Relaxed surfaces of HfRu2Si2 (I4/mmm)

Miller indices refer to the conventional cell with roughly a = 4.1 Å, c = 9.3 Å. A slab's termination, or an adsorbate's site, needn't be the most stable one. Unless it was free, the lattice is the bulk crystal's, which may come from another functional.

A (001) slab (4 Hf, 8 Ru and 8 Si atoms), relaxed in RPBE:
20
Lattice="5.809 0 0 0 5.809 0 0 0 24.3816" pbc="T T F"
Hf 0 0 8.122
Si 2.904 0 8.536
Si 0 2.904 8.536
Ru 1.483 1.483 9.806
Ru 4.326 1.483 9.806
Ru 1.483 4.326 9.806
Ru 4.326 4.326 9.806
Si 0 0 10.969
Si 2.904 2.904 11.092
Hf 2.904 0 12.191
Hf 0 2.904 12.191
Si 0 0 13.29
Si 2.904 2.904 13.413
Ru 1.422 1.422 14.575
Ru 4.387 1.422 14.575
Ru 1.422 4.387 14.575
Ru 4.387 4.387 14.575
Si 2.904 0 15.846
Si 0 2.904 15.846
Hf 2.904 2.904 16.26

A (001) slab with H added as an adsorbate (1 H, 4 Hf, 8 Ru and 8 Si atoms), relaxed in RPBE with the first 13 atoms held:
21
Lattice="5.809 0 0 0 5.809 0 0 0 24.3816" pbc="T T F"
Hf 0 0 6.872
Si 2.904 0 7.286
Si 0 2.904 7.286
Ru 1.483 1.483 8.556
Ru 4.326 1.483 8.556
Ru 1.483 4.326 8.556
Ru 4.326 4.326 8.556
Si 0 0 9.719
Si 2.904 2.904 9.842
Hf 2.904 0 10.941
Hf 0 2.904 10.941
Si 0 0 12.04
Si 2.904 2.904 12.163
Ru 4.368 1.411 13.287
Ru 4.368 4.398 13.287
Ru 1.421 1.433 13.358
Ru 1.421 4.376 13.358
Si 2.893 0 14.603
Si 5.776 2.905 14.568
Hf 3.021 2.905 15.04
H 5.074 2.905 16.037

A (001) slab with H added as an adsorbate (1 H, 4 Hf, 8 Ru and 8 Si atoms), relaxed in RPBE with the first 13 atoms held:
21
Lattice="5.809 0 0 0 5.809 0 0 0 24.3816" pbc="T T F"
Hf 0 0 6.872
Si 2.904 0 7.286
Si 0 2.904 7.286
Ru 1.483 1.483 8.556
Ru 4.326 1.483 8.556
Ru 1.483 4.326 8.556
Ru 4.326 4.326 8.556
Si 0 0 9.719
Si 2.904 2.904 9.842
Hf 2.904 0 10.941
Hf 0 2.904 10.941
Si 0 0 12.04
Si 2.904 2.904 12.163
Ru 1.433 1.42 13.336
Ru 4.376 1.42 13.336
Ru 1.433 4.389 13.336
Ru 4.376 4.389 13.336
Si 2.904 0 14.631
Si 0 2.904 14.592
Hf 2.904 2.904 15.013
H 0 2.904 16.147

A (001) slab with H added as an adsorbate (1 H, 4 Hf, 8 Ru and 8 Si atoms), relaxed in RPBE with the first 13 atoms held:
21
Lattice="5.809 0 0 0 5.809 0 0 0 24.3816" pbc="T T F"
Hf 0 0 6.872
Si 2.904 0 7.286
Si 0 2.904 7.286
Ru 1.483 1.483 8.556
Ru 4.326 1.483 8.556
Ru 1.483 4.326 8.556
Ru 4.326 4.326 8.556
Si 0 0 9.719
Si 2.904 2.904 9.842
Hf 2.904 0 10.941
Hf 0 2.904 10.941
Si 0 0 12.04
Si 2.904 2.904 12.163
Ru 1.423 1.422 13.288
Ru 4.387 1.422 13.288
Ru 1.423 4.386 13.288
Ru 4.387 4.386 13.288
Si 2.905 0 14.504
Si 0 2.904 14.504
Hf 2.904 2.905 15.149
H 2.906 2.903 17.019
